Relaxed structures: R-3m Sr2NI(0001) on I-42d MgGeAs2(110)

10 cells of Sr2NI(0001) on 3 of MgGeAs2(110), with [1-100] along [1-11]; the film is strained by +3.7% and −3.0% in the plane and +0.0% along its normal. The learned potential PET-MAD placed the film on the substrate, for up to three pairs of terminations. DFT then relaxed up to 6 Å on each side of the interface, with the rest of the substrate held and the rest of the film rigid, and the same atoms of each slab alone.

The interface (66 As, 33 Ge, 30 I, 33 Mg, 30 N and 60 Sr atoms), relaxed in r2SCAN+rVV10:
252
Lattice="6.9503 0 0 1.3506 20.0849 0 0 0 60.48" pbc="T T F"
As 2.468 0.635 7.09
As 0.602 7.33 7.09
As 5.685 14.025 7.09
As 5.219 4.189 7.46
As 3.353 10.884 7.46
As 1.486 17.579 7.46
Mg 2.816 3.087 7.864
Mg 0.949 9.782 7.864
Mg 6.033 16.477 7.864
Ge 5.572 6.536 7.955
Ge 3.706 13.231 7.955
Ge 1.839 19.926 7.955
Mg 3.424 0.009 9.486
As 5.889 0.876 9.467
Mg 1.557 6.704 9.486
As 4.022 7.571 9.467
Mg 6.641 13.399 9.486
As 2.155 14.266 9.467
Ge 6.039 3.312 9.582
Ge 4.172 10.007 9.582
Ge 2.306 16.702 9.582
As 1.388 4.115 9.75
As 6.471 10.809 9.75
As 4.605 17.505 9.75
As 4.881 4.086 11.602
As 3.015 10.781 11.602
As 8.099 17.476 11.602
Ge 2.564 3.351 11.728
Mg 5.074 6.686 11.718
Ge 0.697 10.046 11.728
Mg 3.208 13.381 11.718
Ge 5.781 16.741 11.728
Mg 8.292 20.076 11.718
As 2.451 0.913 11.786
As 0.585 7.608 11.786
As 5.668 14.303 11.786
As 1.503 4.267 13.712
As 6.586 10.962 13.712
As 4.72 17.657 13.712
Ge 3.475 0 13.816
Mg 6.017 3.347 13.816
Ge 1.609 6.695 13.816
Mg 4.151 10.042 13.816
Ge 6.692 13.39 13.816
Mg 2.284 16.737 13.816
As 5.785 0.754 13.92
As 3.919 7.449 13.92
As 2.052 14.144 13.92
As 2.31 0.754 15.814
As 7.394 7.449 15.814
As 5.527 14.144 15.814
Ge 0 0 15.918
Mg 2.542 3.347 15.918
Ge 5.084 6.695 15.918
Mg 0.675 10.042 15.918
Ge 3.217 13.39 15.918
Mg 5.759 16.737 15.918
As 4.978 4.267 16.022
As 3.111 10.962 16.022
As 1.245 17.657 16.022
As 5.911 0.92 17.916
As 4.044 7.614 17.916
As 2.178 14.309 17.916
Mg 3.475 0 18.019
Ge 6.017 3.347 18.019
Mg 1.609 6.695 18.019
Ge 4.151 10.042 18.019
Mg 6.692 13.39 18.019
Ge 2.284 16.737 18.019
As 1.377 4.102 18.123
As 6.461 10.797 18.123
As 4.594 17.492 18.123
As 4.852 4.102 20.017
As 2.986 10.797 20.017
As 8.069 17.492 20.017
Mg 0 0 20.121
Ge 2.542 3.347 20.121
Mg 5.084 6.695 20.121
Ge 0.675 10.042 20.121
Mg 3.217 13.39 20.121
Ge 5.759 16.737 20.121
As 2.436 0.92 20.225
As 0.569 7.614 20.225
As 5.653 14.309 20.225
As 1.503 4.267 22.119
As 6.586 10.962 22.119
As 4.72 17.657 22.119
Ge 3.475 0 22.223
Mg 6.017 3.347 22.223
Ge 1.609 6.695 22.223
Mg 4.151 10.042 22.223
Ge 6.692 13.39 22.223
Mg 2.284 16.737 22.223
As 5.785 0.754 22.326
As 3.919 7.449 22.326
As 2.052 14.144 22.326
As 7.399 7.429 24.249
As 5.546 14.122 24.235
As 2.319 0.715 24.277
Mg 2.526 3.324 24.301
Ge 5.076 6.687 24.308
Mg 7.576 10.048 24.324
Ge 3.229 13.371 24.303
Mg 5.799 16.731 24.29
Ge 1.353 20.033 24.287
As 4.953 4.258 24.411
As 3.069 10.941 24.409
As 1.299 17.613 24.444
As 5.863 0.894 26.238
As 4.036 7.576 26.302
As 2.248 14.299 26.307
Ge 5.972 3.303 26.399
Ge 4.062 10.014 26.435
Ge 2.394 16.728 26.444
As 1.311 4.151 26.487
As 6.333 10.875 26.506
Mg 6.73 13.48 26.519
As 4.689 17.553 26.51
Mg 1.579 6.772 26.56
Mg 3.413 0.073 26.652
Ge 0.792 9.677 27.977
Ge 2.649 3.052 28.122
Ge 6.095 16.38 28.071
Mg 5.416 6.471 28.2
Mg 1.614 19.957 28.15
Mg 3.575 13.262 28.282
As 4.915 3.84 28.512
As 2.921 10.656 28.484
As 1.32 17.381 28.513
As 0.72 7.578 28.92
As 5.95 14.239 28.901
As 2.467 0.908 29.042
I 1.037 4.322 30.591
I 5.352 18.18 30.63
I 4.26 6.726 30.743
I 5.517 10.988 30.676
I 2.591 14.439 30.713
Sr 3.001 0.493 32.835
Sr 6.939 6.597 32.889
Sr 6.644 2.575 32.965
Sr 3.279 4.603 32.987
Sr 3.74 8.805 32.999
Sr 4.041 16.519 33.047
Sr 7.647 18.522 32.966
Sr 3.876 12.6 33.104
Sr 7.372 14.532 33.08
Sr 7.255 10.609 33.203
N 5.291 0.481 34.166
N 3.031 18.574 34.234
N 1.962 2.443 34.266
N 5.599 4.485 34.292
N 5.935 8.583 34.34
N 6.39 16.564 34.329
N 2.236 6.493 34.356
N 2.63 10.634 34.352
N 6.183 12.604 34.428
N 2.783 14.571 34.482
Sr 0.681 0.475 35.542
Sr 4.266 2.459 35.551
Sr 0.945 4.492 35.601
Sr 4.585 6.5 35.585
Sr 1.269 8.451 35.644
Sr 5.333 18.57 35.572
Sr 4.88 10.553 35.723
Sr 1.545 12.593 35.722
Sr 5.093 14.563 35.717
Sr 1.729 16.552 35.662
I 3.016 0.566 38.161
I 6.626 2.575 38.161
I 3.286 4.583 38.161
I 6.896 6.592 38.161
I 3.556 8.6 38.161
I 7.166 10.609 38.161
I 3.826 12.617 38.161
I 7.436 14.626 38.161
I 4.096 16.634 38.161
I 7.706 18.643 38.161
Sr 5.342 0.597 40.703
Sr 2.002 2.606 40.703
Sr 5.612 4.614 40.703
Sr 2.272 6.623 40.703
Sr 5.882 8.631 40.703
Sr 2.542 10.64 40.703
Sr 6.153 12.648 40.703
Sr 2.812 14.657 40.703
Sr 6.423 16.665 40.703
Sr 3.083 18.674 40.703
N 0.696 0.565 42.018
N 4.306 2.573 42.018
N 0.966 4.582 42.018
N 4.577 6.59 42.018
N 1.236 8.599 42.018
N 4.847 10.607 42.018
N 1.506 12.616 42.018
N 5.117 14.624 42.018
N 1.777 16.633 42.018
N 5.387 18.641 42.018
Sr 3.004 0.537 43.331
Sr 6.614 2.546 43.331
Sr 3.274 4.554 43.331
Sr 6.884 6.563 43.331
Sr 3.544 8.571 43.331
Sr 7.154 10.58 43.331
Sr 3.814 12.588 43.331
Sr 7.424 14.597 43.331
Sr 4.084 16.605 43.331
Sr 7.695 18.614 43.331
I 5.332 0.566 45.874
I 1.992 2.575 45.874
I 5.602 4.583 45.874
I 2.262 6.592 45.874
I 5.872 8.6 45.874
I 2.532 10.609 45.874
I 6.143 12.617 45.874
I 2.803 14.626 45.874
I 6.413 16.634 45.874
I 3.073 18.643 45.874
Sr 0.691 0.644 48.409
Sr 4.333 2.654 48.383
Sr 0.961 4.661 48.409
Sr 4.603 6.671 48.383
Sr 1.231 8.678 48.409
Sr 4.873 10.688 48.383
Sr 1.501 12.695 48.409
Sr 5.143 14.705 48.383
Sr 1.771 16.712 48.409
Sr 5.413 18.722 48.383
N 2.999 0.619 49.677
N 6.653 2.631 49.721
N 3.269 4.636 49.677
N 6.923 6.648 49.721
N 3.539 8.653 49.677
N 7.194 10.665 49.721
N 3.809 12.67 49.677
N 7.464 14.682 49.721
N 4.08 16.687 49.677
N 7.734 18.699 49.721
Sr 2.03 2.602 50.989
Sr 2.3 6.619 50.989
Sr 2.57 10.636 50.989
Sr 2.841 14.653 50.989
Sr 3.111 18.67 50.989
Sr 5.249 0.585 51.067
Sr 5.519 4.602 51.067
Sr 5.789 8.619 51.067
Sr 6.059 12.636 51.067
Sr 6.33 16.653 51.067
I 4.258 2.691 53.416
I 4.528 6.708 53.416
I 4.798 10.725 53.416
I 5.068 14.742 53.416
I 5.339 18.759 53.416

The strained slab of R-3m Sr2NI(0001) alone (30 I, 30 N and 60 Sr atoms), relaxed in r2SCAN+rVV10:
120
Lattice="6.9503 0 0 1.3506 20.0849 0 0 0 36" pbc="T T F"
I 1.144 3.867 6.607
I 4.569 6.472 6.589
I 4.971 10.754 6.571
I 2.652 14.807 6.604
I 5.416 18.651 6.59
Sr 6.894 6.436 8.934
Sr 3.695 8.641 8.907
Sr 3.004 0.527 9.04
Sr 3.302 4.621 8.981
Sr 7.133 10.6 9.029
Sr 3.81 12.632 8.998
Sr 4.118 16.656 8.982
Sr 7.644 18.579 9.035
Sr 6.653 2.551 9.124
Sr 7.484 14.596 9.093
N 5.294 0.491 10.315
N 2.252 6.495 10.325
N 5.894 8.566 10.293
N 2.538 10.582 10.271
N 6.148 12.598 10.306
N 6.418 16.604 10.304
N 3.062 18.599 10.292
N 1.954 2.443 10.433
N 5.616 4.516 10.351
N 2.761 14.548 10.488
Sr 4.576 6.524 11.609
Sr 1.245 8.494 11.56
Sr 4.823 10.526 11.624
Sr 5.36 18.559 11.649
Sr 0.678 0.473 11.662
Sr 4.261 2.499 11.652
Sr 0.974 4.511 11.667
Sr 1.508 12.532 11.666
Sr 5.077 14.537 11.655
Sr 1.772 16.549 11.673
I 3.007 0.558 14.171
I 6.617 2.566 14.171
I 3.277 4.575 14.171
I 6.887 6.583 14.171
I 3.547 8.592 14.171
I 7.157 10.6 14.171
I 3.817 12.609 14.171
I 7.427 14.617 14.171
I 4.087 16.626 14.171
I 7.697 18.634 14.171
Sr 5.333 0.589 16.713
Sr 1.993 2.597 16.713
Sr 5.604 4.606 16.713
Sr 2.263 6.614 16.713
Sr 5.874 8.623 16.713
Sr 2.534 10.631 16.713
Sr 6.144 12.64 16.713
Sr 2.804 14.648 16.713
Sr 6.414 16.657 16.713
Sr 3.074 18.665 16.713
N 0.687 0.556 18.027
N 4.298 2.565 18.027
N 0.957 4.574 18.027
N 4.568 6.582 18.027
N 1.228 8.59 18.027
N 4.838 10.599 18.027
N 1.498 12.607 18.027
N 5.108 14.616 18.027
N 1.768 16.624 18.027
N 5.378 18.633 18.027
Sr 2.995 0.529 19.341
Sr 6.605 2.538 19.341
Sr 3.265 4.546 19.341
Sr 6.875 6.554 19.341
Sr 3.535 8.563 19.341
Sr 7.146 10.572 19.341
Sr 3.805 12.58 19.341
Sr 7.416 14.588 19.341
Sr 4.075 16.597 19.341
Sr 7.686 18.605 19.341
I 5.324 0.558 21.884
I 1.983 2.566 21.884
I 5.594 4.575 21.884
I 2.253 6.583 21.884
I 5.864 8.592 21.884
I 2.524 10.6 21.884
I 6.134 12.609 21.884
I 2.794 14.617 21.884
I 6.404 16.626 21.884
I 3.064 18.634 21.884
Sr 0.682 0.635 24.419
Sr 4.324 2.646 24.393
Sr 0.952 4.652 24.419
Sr 4.594 6.662 24.393
Sr 1.222 8.669 24.419
Sr 4.864 10.68 24.393
Sr 1.492 12.686 24.419
Sr 5.135 14.696 24.393
Sr 1.762 16.703 24.419
Sr 5.405 18.713 24.393
N 2.99 0.61 25.687
N 6.644 2.623 25.731
N 3.26 4.628 25.687
N 6.915 6.64 25.731
N 3.531 8.645 25.687
N 7.185 10.657 25.731
N 3.801 12.661 25.687
N 7.455 14.674 25.731
N 4.071 16.678 25.687
N 7.725 18.691 25.731
Sr 2.021 2.593 26.999
Sr 2.292 6.61 26.999
Sr 2.562 10.627 26.999
Sr 2.832 14.644 26.999
Sr 3.102 18.661 26.999
Sr 5.24 0.577 27.076
Sr 5.51 4.594 27.076
Sr 5.78 8.611 27.076
Sr 6.051 12.628 27.076
Sr 6.321 16.645 27.076
I 4.249 2.683 29.426
I 4.519 6.699 29.426
I 4.79 10.716 29.426
I 5.06 14.733 29.426
I 5.33 18.75 29.426
